Relaxed surfaces of AlGa2As3Ge3O18 (P321)

Miller indices refer to the conventional cell with roughly a = 8.2 Å, c = 4.3 Å. A slab's termination, or an adsorbate's site, needn't be the most stable one. Unless it was free, the lattice is the bulk crystal's, which may come from another functional.

A (10-10) slab (2 Al, 6 As, 4 Ga, 6 Ge and 36 O atoms), relaxed in r2SCAN+rVV10:
54
Lattice="4.1942 0 0 0 8.1676 0 0 0 27.4691" pbc="T T F"
O 1.655 1.626 6.848
O 0.802 6.891 6.931
O 1.059 4.287 7.03
Ga 1.978 0.057 7.753
As 0.22 5.584 7.851
Ge 1.957 2.936 7.965
O 3.23 4.13 8.549
O 3.023 6.684 8.498
O 3.26 1.307 8.677
O 0.983 5.394 9.424
O 1.007 2.685 9.494
O 1.079 8.057 9.45
As 4.191 1.177 10.164
Al 4.152 4.026 10.208
Ge 2.146 6.642 10.21
O 3.217 2.627 10.914
O 3.215 5.38 11.049
O 3.189 8.045 10.954
O 1.082 1.345 11.686
O 0.96 4.141 11.778
O 1.089 6.714 11.787
Ge 2.089 2.785 12.376
Ga 2.112 8.138 12.572
As 0.011 5.487 12.674
O 3.162 1.407 13.303
O 3.109 4.098 13.277
O 3.167 6.762 13.432
O 1.027 2.678 14.037
O 1.085 0.014 14.192
O 1.032 5.491 14.166
As 4.184 1.403 14.795
Ga 2.083 4.054 14.898
Ge 2.106 6.869 15.093
O 3.234 0.057 15.691
O 3.105 2.63 15.682
O 3.112 5.429 15.783
O 0.979 1.296 16.42
O 1.005 3.961 16.515
O 0.978 6.711 16.555
Ge 2.048 2.558 17.259
As 0.003 5.261 17.305
Al 0.042 8.11 17.261
O 3.211 1.31 18.045
O 3.115 3.973 18.019
O 3.187 6.769 17.975
O 0.934 5.39 18.792
O 0.964 0.046 18.92
O 1.171 2.6 18.971
Ge 2.237 7.02 19.504
As 3.974 1.5 19.618
Ga 2.216 4.141 19.716
O 3.136 0.203 20.439
O 3.392 2.808 20.538
O 2.539 5.71 20.621

A (01-11) slab (3 Al, 9 As, 6 Ga, 9 Ge and 54 O atoms), relaxed in r2SCAN+rVV10 with the first 27 atoms held:
81
Lattice="8.1676 0 0 -4.0838 8.2234 0 0 0 24.2385" pbc="T T F"
O 4.016 4.385 10.594
O 1.323 4.529 10.578
As 1.431 6.41 10.593
O -1.413 4.395 10.657
O 1.439 8.214 10.723
O 0.041 0.03 10.755
O -1.371 8.112 10.783
Ga 4.084 1.17 11.238
Ge 6.904 1.327 11.169
O 2.658 2.367 11.735
O 5.469 2.428 11.699
O 0.09 2.424 11.826
Al 0 4.278 11.857
As 5.306 4.278 11.857
O 0.09 6.133 11.888
O -2.698 6.129 12.015
O 2.658 6.189 11.979
Ge -1.263 7.23 12.545
Ga 4.084 7.387 12.476
O 6.797 0.444 12.931
O 1.439 0.343 12.991
O 4.124 0.303 12.959
As 1.431 2.147 13.121
O 1.323 4.028 13.136
O -1.413 4.162 13.057
O 4.016 4.172 13.12
Ge 2.527 5.348 13.661
O 1.362 5.552 6.522
O 1.105 2.565 6.684
O 6.616 2.223 7.033
O 4.087 2.034 7.086
O 3.838 6.029 7.069
O -1.133 5.904 7.231
As 1.338 4.099 7.272
O 1.444 8.133 7.327
Ga -0.15 7.378 7.635
Ge 2.893 7.32 7.69
O 0.097 0.244 8.141
Al -0.08 2.048 8.074
O 2.585 0.241 8.153
As 5.338 2.348 8.188
O 0.014 3.907 8.426
O 2.668 3.979 8.409
O 5.487 4.097 8.361
Ga 4.095 5.252 8.808
Ge -1.24 5.183 8.93
O 0.15 6.41 9.332
O 2.689 6.485 9.342
O 6.698 1.907 9.412
O -2.664 6.439 9.358
As 1.466 0.034 9.483
O 1.291 1.896 9.453
O 4.027 2.069 9.537
Ge 2.527 3.178 10.086
As 5.476 0.392 14.208
O 0.071 2.162 14.341
O -1.33 6.554 14.278
O 4.081 6.616 14.315
O 1.395 6.679 14.333
O 2.674 2.167 14.382
O 5.515 2.166 14.428
Ge -1.26 3.475 14.747
Ga 4.076 3.433 15.063
O 5.527 4.562 15.387
O 2.724 4.778 15.351
O 4.18 0.114 15.494
O 0.068 4.545 15.514
O 6.694 0.094 15.641
As -2.656 6.401 15.588
Al 0.023 6.447 15.701
O 1.454 0.113 15.773
Ga -0.053 1.206 15.975
Ge 2.812 1.276 15.992
Ge 2.705 6.489 16.154
O -1.143 2.712 16.543
O 3.851 2.478 16.665
O -1.396 6.378 16.746
O 1.242 2.258 16.919
O 4.274 6.435 16.882
O 1.258 6.333 17.027
As 0.227 3.753 17.18

A (03-32) slab (7 Al, 21 As, 14 Ga, 21 Ge and 126 O atoms), relaxed in r2SCAN+rVV10:
189
Lattice="8.1676 0 0 0 18.9329 0 0 0 24.0759" pbc="T T F"
O 1.463 5.256 6.122
O 1.418 8.493 6.735
O 3.985 12.39 6.67
O 1.179 15.874 6.804
O 0.58 18.793 6.801
O 1.474 13.32 6.912
O 3.14 0.079 6.962
O 3.788 6.499 6.981
As 0.506 11.584 7.039
O 7.328 18.773 6.957
O 7.236 12.683 7.074
O 7.143 6.228 7.191
Ga 8.028 7.779 7.342
O 1.311 2.678 7.419
Ge 2.91 7.91 7.368
O 4.185 9.16 7.403
O 4.114 2.711 7.529
As 1.42 4.49 7.514
Ge 3.165 13.657 7.516
Ga 0.035 14.468 7.455
O 4.063 15.168 7.47
O 6.63 15.32 7.464
Ge 2.754 1.632 7.638
O 6.783 9.078 7.633
Al 4.042 10.92 7.564
As 1.279 17.332 7.626
O 6.721 2.577 7.765
O 5.455 17.287 8.42
O 5.505 4.66 8.626
O 5.489 10.936 8.574
O 2.643 10.995 8.558
O 0.125 4.461 8.665
O 2.695 4.629 8.685
Ga 4.144 5.965 8.736
O 8.099 11.138 8.651
As 5.432 15.493 8.669
O 2.646 17.131 8.672
O 8.114 17.225 8.726
Ga 4.017 18.473 8.688
As 5.369 2.82 8.793
Ge 6.866 18.684 8.785
O 5.393 0.819 8.911
Al 8.082 2.638 8.921
Ge 6.949 5.829 8.92
Ge 6.664 12.33 8.936
As 5.663 9.022 8.952
O 5.543 7.242 9.119
O 2.712 7.296 9.132
O 5.358 13.586 9.056
O 0.188 7.141 9.169
O 0.023 13.632 9.192
O 0.141 0.864 9.258
O 2.663 0.85 9.278
O 2.71 13.519 9.27
O 4.065 2.906 10.136
O 1.456 9.241 10.1
O 4.21 9.276 10.11
O 4.166 15.47 10.085
O 1.366 2.757 10.165
O 6.761 2.833 10.167
O 1.414 15.502 10.225
O 6.7 15.533 10.238
O 6.866 9.147 10.288
Ge 2.844 10.626 10.278
As 1.452 7.443 10.406
Ge 2.603 4.189 10.531
Ga 0.039 10.516 10.469
Al 4.11 13.647 10.46
As 1.25 13.662 10.48
As 1.449 0.932 10.632
Ge 2.838 16.682 10.631
Ga 8.134 16.79 10.571
O 4.061 5.442 10.738
O 1.38 5.568 10.748
O 1.397 11.849 10.685
O 6.751 11.779 10.734
O 4.129 18.002 10.678
O 6.759 18.139 10.665
O 6.79 5.472 10.808
O 4.184 11.826 10.811
O 1.446 18.041 10.772
O 5.53 1.123 11.729
O 0.137 7.408 11.733
O 2.696 13.801 11.656
O 8.113 13.811 11.706
O 0.068 1.178 11.784
O 5.488 7.425 11.808
O 2.706 7.512 11.779
O 5.391 13.649 11.758
O 2.734 1.046 11.901
Ge 6.928 2.563 11.944
As 5.486 18.282 11.935
Ga 4.133 2.375 12.034
Al 0.025 5.575 12.038
As 5.334 5.575 12.038
Ga 4.133 8.775 12.041
Ge 6.565 15.041 12.038
Ge 6.928 8.586 12.132
As 5.486 11.801 12.141
O 2.734 10.104 12.175
O 2.706 3.638 12.297
O 0.137 3.742 12.343
O 5.488 3.725 12.268
O 0.068 9.972 12.292
O 5.53 10.027 12.347
O 5.391 16.434 12.318
O 2.696 16.281 12.42
O 8.113 16.272 12.37
O 1.38 5.582 13.328
O 4.061 5.708 13.338
O 6.79 5.677 13.268
O 1.446 12.042 13.304
O 4.184 18.256 13.265
O 6.751 18.304 13.342
As 1.449 10.218 13.444
O 6.759 11.944 13.411
O 4.129 12.08 13.398
Ge 2.838 13.401 13.445
O 1.397 18.234 13.391
Ge 2.603 6.961 13.545
Ga 8.134 13.293 13.505
Ga 0.039 0.634 13.607
As 1.25 16.42 13.596
Al 4.11 16.436 13.615
As 1.452 3.706 13.67
Ge 2.844 0.524 13.797
O 6.866 2.003 13.787
O 6.7 14.55 13.838
O 4.065 8.244 13.94
O 6.761 8.316 13.909
O 1.366 8.393 13.911
O 1.414 14.58 13.851
O 1.456 1.909 13.976
O 4.21 1.874 13.966
O 4.166 14.613 13.991
O 0.141 10.286 14.818
O 2.663 10.299 14.798
O 2.71 16.564 14.806
O 2.712 3.854 14.944
O 0.188 4.009 14.907
O 0.023 16.45 14.884
O 5.543 3.908 14.957
O 5.358 16.496 15.019
As 5.663 2.128 15.124
Ge 6.664 17.753 15.139
Ge 6.949 5.321 15.156
Al 8.082 8.511 15.155
O 5.393 10.331 15.165
Ga 4.144 5.185 15.34
As 5.369 8.33 15.283
Ge 6.866 11.399 15.291
O 8.114 12.858 15.349
O 8.099 0.012 15.425
O 2.695 6.521 15.391
O 5.505 6.489 15.449
O 0.125 6.688 15.411
Ga 4.017 11.61 15.388
O 2.646 12.951 15.404
As 5.432 14.59 15.407
O 2.643 0.155 15.518
O 5.489 0.214 15.502
O 5.455 12.796 15.655
O 6.721 8.573 16.311
O 6.783 2.072 16.443
Ge 2.754 9.518 16.437
As 1.279 12.751 16.45
Al 4.042 0.23 16.512
O 4.114 8.439 16.547
As 1.42 6.66 16.562
O 6.63 14.762 16.611
O 4.063 14.915 16.606
Ga 0.035 15.615 16.621
Ge 3.165 16.425 16.56
O 4.185 1.99 16.672
Ge 2.91 3.24 16.708
Ga 8.028 3.371 16.734
O 1.311 8.472 16.657
O 7.143 4.921 16.885
O 7.236 17.4 17.002
As 0.506 18.499 17.037
O 3.788 4.651 17.095
O 3.14 11.071 17.114
O 7.328 11.31 17.118
O 1.474 16.763 17.164
O 1.418 2.657 17.341
O 0.58 11.29 17.275
O 1.179 14.209 17.272
O 3.985 17.693 17.406
O 1.463 5.894 17.954

A (10-10) slab (3 Al, 9 As, 6 Ga, 9 Ge and 54 O atoms), relaxed in r2SCAN+rVV10 with the first 33 atoms held:
81
Lattice="4.1942 0 0 0 8.1676 0 0 0 34.5424" pbc="T T F"
O 3.162 1.439 13.308
O 3.114 4.124 13.29
O 3.162 6.797 13.426
O 1.032 2.713 14.043
O 1.08 0.041 14.179
O 1.032 5.523 14.161
As 0 1.431 14.793
Ga 2.076 4.084 14.913
Ge 2.097 6.904 15.083
O 3.222 0.09 15.691
O 3.114 2.658 15.69
O 3.114 5.469 15.76
O 0.973 1.323 16.403
O 1.032 4.016 16.536
O 0.973 6.754 16.559
Al 0 0 17.271
Ge 2.097 2.527 17.271
As 0 5.306 17.271
O 3.162 4.016 18.007
O 3.222 6.754 17.983
O 3.222 1.323 18.139
O 1.08 5.469 18.782
O 0.973 0.09 18.851
O 1.08 2.658 18.853
Ge 2.097 6.904 19.459
Ga 2.118 4.084 19.629
As 0 1.431 19.75
O 3.114 0.041 20.364
O 3.162 5.523 20.381
O 3.162 2.713 20.499
O 1.032 6.797 21.117
O 1.032 1.439 21.235
O 1.08 4.124 21.252
O 1.653 1.642 6.848
O 0.797 6.905 6.928
O 1.069 4.301 7.035
Ga 1.974 0.072 7.749
As 0.222 5.595 7.85
Ge 1.971 2.946 7.97
O 3.022 6.713 8.501
O 3.234 4.16 8.551
O 3.255 1.343 8.677
O 0.984 5.421 9.426
O 1.076 8.089 9.448
O 1.009 2.713 9.497
As 0 1.211 10.164
Al 4.157 4.056 10.213
Ge 2.147 6.671 10.208
O 3.218 2.66 10.917
O 3.19 8.077 10.949
O 3.215 5.409 11.052
O 1.084 1.379 11.689
O 0.962 4.171 11.782
O 1.088 6.745 11.782
Ge 2.093 2.82 12.383
Ga 2.114 0.004 12.563
As 0.008 5.518 12.676
As 4.186 5.518 21.867
Ga 2.08 0.004 21.98
Ge 2.101 2.82 22.16
O 3.232 4.171 22.76
O 3.107 6.745 22.761
O 3.111 1.379 22.854
O 0.98 5.409 23.49
O 0.976 2.66 23.626
O 1.005 8.077 23.593
Al 0.037 4.056 24.329
Ge 2.048 6.671 24.335
As 0 1.211 24.379
O 3.185 2.713 25.046
O 3.211 5.421 25.117
O 3.118 8.089 25.095
O 0.939 1.343 25.865
O 0.96 4.16 25.992
O 1.173 6.713 26.042
Ge 2.224 2.946 26.573
As 3.972 5.595 26.693
Ga 2.22 0.072 26.794
O 3.126 4.301 27.508
O 3.397 6.905 27.614
O 2.542 1.642 27.695
